Relaxed structures: P-3m1 MgAl2C2(10-11) on P21/c HfO2(10-1)

3 cells of MgAl2C2(10-11) on 2 of HfO2(10-1), with [1-10-1] along [111]; the film is strained by +3.8% and +2.4% in the plane and −2.5% along its normal. The learned potential PET-MAD placed the film on the substrate, for up to three pairs of terminations. DFT then relaxed up to 6 Å on each side of the interface, with the rest of the substrate held and the rest of the film rigid, and the same atoms of each slab alone.

The interface (42 Al, 42 C, 40 Hf, 21 Mg and 80 O atoms), relaxed in r2SCAN+rVV10:
225
Lattice="5.1704 6.7011 0 -5.1704 6.7011 0 0 0 50.4" pbc="T T F"
O -0.41 5.865 6.592
O -0.41 12.566 6.592
Hf -0.172 0.942 7.529
O -1.224 2.889 7.5
Hf -0.172 7.643 7.529
O -1.224 9.59 7.5
O 1.231 2.549 7.713
O 1.231 9.25 7.713
Hf 0.091 4.399 7.908
Hf 0.091 11.1 7.908
O -4.202 6.367 8.551
O 0.968 6.367 8.551
O -1.673 7.423 8.759
O 3.497 7.423 8.759
Hf -2.427 9.388 9.199
Hf 2.743 9.388 9.199
O -1.319 4.677 9.403
O -1.319 11.378 9.403
O 1.332 4.205 9.74
O 1.332 10.906 9.74
Hf -2.792 6.146 9.952
Hf 2.378 6.146 9.952
O -3.457 8.094 10.48
O 1.713 8.094 10.48
O -0.878 2.514 10.673
O -0.878 9.215 10.673
Hf -0.217 4.398 11.317
Hf -0.217 11.099 11.317
O -1.241 6.389 11.469
O 3.93 6.389 11.469
O -3.916 5.922 11.738
O 1.255 5.922 11.738
Hf 0.209 1.22 11.845
Hf 0.209 7.921 11.845
O 0.848 3.136 12.509
O 0.848 9.838 12.509
O -1.737 4.235 12.672
O -1.737 10.936 12.672
Hf -2.371 6.173 13.306
Hf 2.799 6.173 13.306
O -1.334 8.147 13.446
O 3.837 8.147 13.446
O -3.837 7.668 13.709
O 1.334 7.668 13.709
Hf -2.799 9.642 13.849
Hf 2.371 9.642 13.849
O -3.433 4.879 14.483
O 1.737 4.879 14.483
O -0.848 5.977 14.646
O 4.323 5.977 14.646
Hf -0.214 1.214 15.28
Hf -0.214 7.915 15.28
O -1.252 3.188 15.421
O -1.252 9.889 15.421
O 1.252 2.709 15.683
O 1.252 9.41 15.683
Hf 0.214 4.683 15.823
Hf 0.214 11.384 15.823
O -4.323 6.621 16.458
O 0.848 6.621 16.458
O -1.737 7.72 16.62
O 3.433 7.72 16.62
Hf -2.371 9.657 17.255
Hf 2.799 9.657 17.255
O -1.334 4.93 17.395
O -1.334 11.631 17.395
O 1.334 4.452 17.658
O 1.334 11.153 17.658
Hf -2.799 6.426 17.798
Hf 2.371 6.426 17.798
O -3.433 8.363 18.432
O 1.737 8.363 18.432
O -0.848 2.761 18.595
O -0.848 9.462 18.595
Hf -0.214 4.698 19.229
Hf -0.214 11.399 19.229
O -1.252 6.672 19.369
O 3.919 6.673 19.369
O -3.919 6.194 19.632
O 1.252 6.194 19.632
Hf 0.214 1.467 19.772
Hf 0.214 8.168 19.772
O 0.848 3.404 20.407
O 0.848 10.105 20.407
O -1.737 4.503 20.569
O 3.433 4.503 20.569
Hf -2.367 6.427 21.225
Hf 2.763 6.432 21.206
O -1.323 1.737 21.344
O -1.323 8.365 21.382
O -3.861 7.948 21.634
O 1.332 7.924 21.597
Hf 2.376 9.913 21.749
Hf 2.362 3.204 21.751
O -3.498 5.143 22.31
O 1.679 5.092 22.331
O -0.923 6.186 22.672
O 4.162 6.386 22.69
Hf -0.188 1.544 23.225
Hf -0.171 8.104 23.203
O -1.217 10.097 23.305
O -1.3 3.364 23.401
O 1.306 2.976 23.64
O 1.265 9.658 23.559
Hf 0.141 11.713 23.663
Hf 0.239 4.888 23.838
O 1.021 6.762 24.206
O -4.174 6.941 24.233
O -1.486 7.972 24.756
O 3.863 5.26 25.146
Hf -2.172 9.945 25.186
O 3.882 8.22 25.27
Hf 2.516 9.881 25.27
O -1.342 5.034 25.424
O 1.196 11.504 25.408
O 1.515 4.677 25.583
Hf -2.82 6.701 25.704
Hf 2.402 6.715 25.716
O 1.334 8.487 25.99
O -3.365 8.589 26.272
Mg -0.078 1.778 26.975
Al 0.408 11.333 27.071
Al -1.21 4.71 27.233
Al 1.993 4.47 27.401
C -1.316 10.287 27.497
C -2.96 3.879 27.663
Mg 0.35 8.333 27.706
C 0.305 3.796 27.931
C 2.114 6.412 27.923
C -4.653 6.521 27.897
C -1.32 6.626 28.047
Mg -2.685 8.401 28.151
Al 3.916 5.961 28.624
Al -3.014 5.695 28.744
Al 0.38 5.741 28.821
Al 2.277 9.787 29.46
Al -1.199 10.037 29.575
Al 0.386 3.154 29.711
C 0.501 9.132 30.211
C -2.951 9.158 30.268
C -1.29 2.374 30.367
Mg -4.724 7.117 30.546
Mg -1.304 7.138 30.539
Mg 2.196 7.185 30.534
C 3.937 5.262 30.551
C -2.982 5.345 30.702
C 0.445 5.304 30.746
Al 2.184 4.395 31.246
Al 0.531 11.069 31.234
Al -1.306 4.376 31.285
Al -1.269 1.913 32.249
Al -2.978 8.622 32.203
Al 0.459 8.612 32.179
C 0.461 1.047 32.81
C -1.262 7.748 32.81
C 2.185 7.748 32.81
Mg -2.987 5.823 33.012
Mg 0.46 5.823 33.012
Mg 3.907 5.823 33.012
C -1.262 3.893 33.219
C 2.185 3.893 33.219
C 0.461 10.595 33.219
Al 0.461 3.032 33.829
Al -1.262 9.733 33.829
Al 2.185 9.733 33.829
Al -4.709 7.243 34.737
Al -1.262 7.243 34.737
Al 2.185 7.243 34.737
C -2.986 6.382 35.347
C 0.461 6.382 35.347
C 3.908 6.382 35.347
Mg -1.263 4.457 35.55
Mg 2.184 4.457 35.55
Mg 0.46 11.158 35.55
C 0.461 2.527 35.756
C -1.262 9.228 35.756
C 2.185 9.228 35.756
Al -1.262 1.665 36.366
Al -2.986 8.367 36.366
Al 0.461 8.367 36.366
Al -2.986 5.877 37.274
Al 0.462 5.877 37.274
Al 3.909 5.877 37.274
C -1.262 5.015 37.884
C 2.184 5.015 37.884
C 0.461 11.716 37.884
Mg 0.46 3.09 38.087
Mg -1.263 9.791 38.087
Mg 2.184 9.791 38.087
C -2.986 7.862 38.293
C 0.461 7.862 38.293
C 3.908 7.862 38.293
Al -4.709 7 38.903
Al -1.262 7 38.903
Al 2.184 7 38.903
Al -1.262 4.51 39.807
Al 2.185 4.51 39.807
Al 0.461 11.211 39.807
C 0.461 3.641 40.382
C -1.262 10.343 40.382
C 2.185 10.343 40.382
Mg -1.266 1.735 40.593
Mg -2.989 8.436 40.593
Mg 0.458 8.436 40.593
C -4.709 6.47 40.846
C -1.262 6.47 40.846
C 2.185 6.47 40.846
Al -2.985 5.619 41.47
Al 0.462 5.619 41.47
Al 3.909 5.619 41.47
Al 0.458 3.091 42.308
Al -1.266 9.792 42.308
Al 2.181 9.792 42.308
C -1.265 2.29 42.964
C -2.988 8.991 42.964
C 0.459 8.991 42.964
Mg -4.702 7.221 43.158
Mg -1.255 7.221 43.158
Mg 2.192 7.221 43.158
C -2.989 5.041 43.394
C 0.458 5.041 43.394
C -1.266 11.742 43.394
Al -1.267 4.197 43.8
Al 2.18 4.197 43.8
Al 0.457 10.899 43.8

The strained slab of P-3m1 MgAl2C2(10-11) alone (42 Al, 42 C and 21 Mg atoms), relaxed in r2SCAN+rVV10:
105
Lattice="5.1704 6.7011 0 -5.1704 6.7011 0 0 0 30.24" pbc="T T F"
Al -1.259 4.699 6.858
Al 2.188 4.699 6.858
Al 0.465 11.4 6.858
C 0.465 3.857 7.27
C -1.259 10.558 7.27
C 2.188 10.558 7.27
Mg -1.258 1.649 7.527
Mg -2.981 8.35 7.527
Mg 0.466 8.35 7.527
C -4.706 6.601 7.715
C -1.259 6.601 7.715
C 2.188 6.601 7.715
Al -2.982 5.784 8.354
Al 0.465 5.784 8.354
Al 3.912 5.784 8.354
Al 0.465 3.266 9.197
Al -1.258 9.967 9.197
Al 2.189 9.967 9.197
C -1.258 2.417 9.821
C -2.982 9.118 9.821
C 0.465 9.118 9.821
Mg -4.706 7.148 10.071
Mg -1.259 7.148 10.071
Mg 2.188 7.148 10.071
C -2.982 5.23 10.28
C 0.465 5.23 10.28
C 3.912 5.23 10.28
Al -1.258 4.367 10.86
Al 2.189 4.367 10.86
Al 0.465 11.069 10.86
Al -1.258 1.888 11.764
Al -2.982 8.589 11.764
Al 0.465 8.589 11.764
C 0.465 1.015 12.378
C -1.258 7.716 12.378
C 2.189 7.716 12.378
Mg -2.982 5.791 12.58
Mg 0.465 5.791 12.58
Mg 3.912 5.791 12.58
C -1.258 3.861 12.787
C 2.189 3.861 12.787
C 0.466 10.563 12.787
Al 0.466 3 13.397
Al -1.258 9.701 13.397
Al 2.189 9.701 13.397
Al -4.705 7.211 14.305
Al -1.258 7.211 14.305
Al 2.189 7.211 14.305
C -2.982 6.35 14.915
C 0.465 6.35 14.915
C 3.912 6.35 14.915
Mg -1.259 4.425 15.118
Mg 2.188 4.425 15.118
Mg 0.465 11.126 15.118
C 0.466 2.495 15.324
C -1.258 9.196 15.324
C 2.189 9.196 15.324
Al -1.258 1.634 15.934
Al -2.982 8.335 15.934
Al 0.465 8.335 15.934
Al -2.981 5.845 16.843
Al 0.466 5.845 16.843
Al 3.913 5.845 16.843
C -1.258 4.983 17.452
C 2.189 4.983 17.452
C 0.465 11.684 17.452
Mg 0.465 3.058 17.655
Mg -1.259 9.759 17.655
Mg 2.188 9.759 17.655
C -2.981 7.83 17.861
C 0.466 7.83 17.861
C 3.913 7.83 17.861
Al -4.705 6.968 18.471
Al -1.258 6.968 18.471
Al 2.189 6.968 18.471
Al -1.258 4.478 19.375
Al 2.189 4.478 19.375
Al 0.466 11.179 19.375
C 0.466 3.61 19.951
C -1.258 10.311 19.951
C 2.189 10.311 19.951
Mg -1.261 1.703 20.162
Mg -2.985 8.404 20.162
Mg 0.462 8.404 20.162
C -4.704 6.438 20.414
C -1.257 6.438 20.414
C 2.19 6.438 20.414
Al -2.981 5.587 21.038
Al 0.466 5.587 21.038
Al 3.913 5.587 21.038
Al 0.462 3.059 21.877
Al -1.261 9.76 21.877
Al 2.186 9.76 21.877
C -1.26 2.258 22.532
C -2.984 8.959 22.532
C 0.463 8.959 22.532
Mg -4.698 7.189 22.726
Mg -1.251 7.189 22.726
Mg 2.196 7.189 22.726
C -2.985 5.009 22.962
C 0.462 5.009 22.962
C -1.262 11.71 22.962
Al -1.262 4.165 23.368
Al 2.185 4.165 23.368
Al 0.461 10.867 23.368
